Relaxed point defects in TeSe3Mg4 (R-3m)

Each is one defect in a periodic cell, named by the atoms that it adds and removes. Nearby atoms may have rearranged, and its site needn't be the most stable one. Unless it was free, the lattice is the bulk crystal's, which may come from another functional.

One Mg vacancy (Mg63Se48Te16, charge -2), relaxed in r2SCAN+rVV10:
127
Lattice="-15.7694 0 0 -7.8847 -13.6567 0 -7.8847 4.5522 12.8833" pbc="T T T"
Te -7.888 -13.654 0
Te -17.747 -10.245 0.005
Te -13.796 -10.245 0.005
Te -15.771 -6.82 0.005
Te -7.886 -6.821 0
Te -3.948 -6.824 -0.001
Te -9.853 -3.417 -0.001
Te -5.921 -3.416 -0.001
Te -7.887 -0.003 0
Mg -19.734 -11.392 1.795
Mg -15.771 -11.39 1.79
Mg -11.808 -11.392 1.795
Mg -21.684 -7.976 1.782
Mg -17.751 -7.96 1.79
Mg -13.79 -7.96 1.79
Mg -9.858 -7.976 1.781
Mg -7.887 -4.551 1.781
Mg -19.705 -4.546 1.781
Mg -15.771 -4.526 1.795
Mg -11.838 -4.546 1.782
Mg -9.867 -1.132 1.781
Mg -5.907 -1.132 1.781
Mg -23.656 -11.44 1.868
Mg -17.691 -1.107 1.868
Mg -13.853 -1.107 1.867
Se -21.6 -12.469 3.285
Se -9.942 -12.469 3.285
Se -23.656 -9.089 3.325
Se -19.71 -9.085 3.338
Se -15.771 -9.103 3.33
Se -11.833 -9.085 3.337
Se -21.691 -5.686 3.324
Se -17.756 -5.701 3.337
Se -13.786 -5.701 3.337
Se -9.852 -5.686 3.324
Se -15.771 -2.372 3.285
Se -19.727 -2.283 3.323
Se -11.816 -2.283 3.323
Se -7.887 -2.282 3.325
Se -9.84 1.133 3.337
Se -5.934 1.133 3.337
Mg -25.587 -10.31 4.886
Mg -21.724 -10.31 4.886
Mg -17.749 -10.245 4.881
Mg -13.793 -10.245 4.88
Mg -23.656 -6.836 4.891
Mg -19.714 -6.826 4.886
Mg -15.771 -6.819 4.88
Mg -11.828 -6.826 4.886
Mg -21.677 -3.409 4.891
Mg -9.866 -3.409 4.891
Mg -17.704 -3.343 4.885
Mg -13.839 -3.343 4.886
Mg -19.635 0.001 4.886
Mg -11.908 0.001 4.885
Mg -7.886 0 4.887
Se -19.7 -11.371 6.449
Se -15.771 -11.372 6.446
Se -11.842 -11.371 6.449
Se -21.671 -7.953 6.435
Se -17.736 -7.968 6.446
Se -13.806 -7.968 6.446
Se -9.871 -7.953 6.435
Se -19.717 -4.568 6.435
Se -15.771 -4.565 6.448
Se -11.825 -4.568 6.435
Se -7.886 -4.551 6.439
Se -9.841 -1.131 6.435
Se -5.932 -1.13 6.435
Se -23.655 -11.279 6.491
Se -17.83 -1.187 6.491
Se -13.712 -1.187 6.491
Mg -15.771 -2.213 7.905
Mg -17.689 1.11 7.905
Mg -13.852 1.109 7.905
Mg -23.656 -9.124 7.981
Mg -19.72 -9.107 7.995
Mg -15.771 -9.102 7.999
Mg -11.822 -9.107 7.996
Mg -21.677 -5.693 7.988
Mg -17.742 -5.68 7.996
Mg -13.801 -5.68 7.996
Mg -9.866 -5.693 7.988
Mg -19.695 -2.264 7.981
Mg -11.847 -2.264 7.981
Mg -7.886 -2.265 7.988
Mg -9.865 1.136 7.995
Mg -5.908 1.136 7.996
Se -25.642 -10.246 9.563
Se -21.67 -10.246 9.563
Se -17.736 -10.237 9.554
Se -13.807 -10.236 9.554
Se -23.656 -6.833 9.553
Se -19.709 -6.829 9.555
Se -15.771 -6.834 9.554
Se -11.833 -6.829 9.555
Se -21.68 -3.409 9.553
Se -17.731 -3.422 9.562
Se -13.811 -3.422 9.563
Se -9.863 -3.409 9.553
Se -19.716 0.017 9.562
Se -15.771 0.002 9.554
Se -11.825 0.017 9.563
Se -7.886 0.007 9.555
Mg -25.639 -7.982 11.107
Mg -21.674 -7.982 11.107
Mg -17.743 -7.964 11.117
Mg -13.801 -7.965 11.117
Mg -23.656 -4.55 11.103
Mg -19.693 -4.552 11.107
Mg -11.849 -4.552 11.107
Mg -15.771 -4.547 11.099
Mg -21.676 -1.118 11.106
Mg -17.743 -1.138 11.087
Mg -13.798 -1.138 11.087
Mg -9.866 -1.118 11.107
Mg -19.71 2.275 11.098
Mg -15.771 2.279 11.087
Mg -11.833 2.275 11.099
Mg -7.886 2.279 11.117
Te -17.724 -5.686 12.878
Te -13.818 -5.686 12.878
Te -19.71 -2.271 12.882
Te -21.673 1.154 12.877
Te -9.869 1.154 12.878
Te -19.72 4.536 12.877
Te -11.823 4.536 12.877
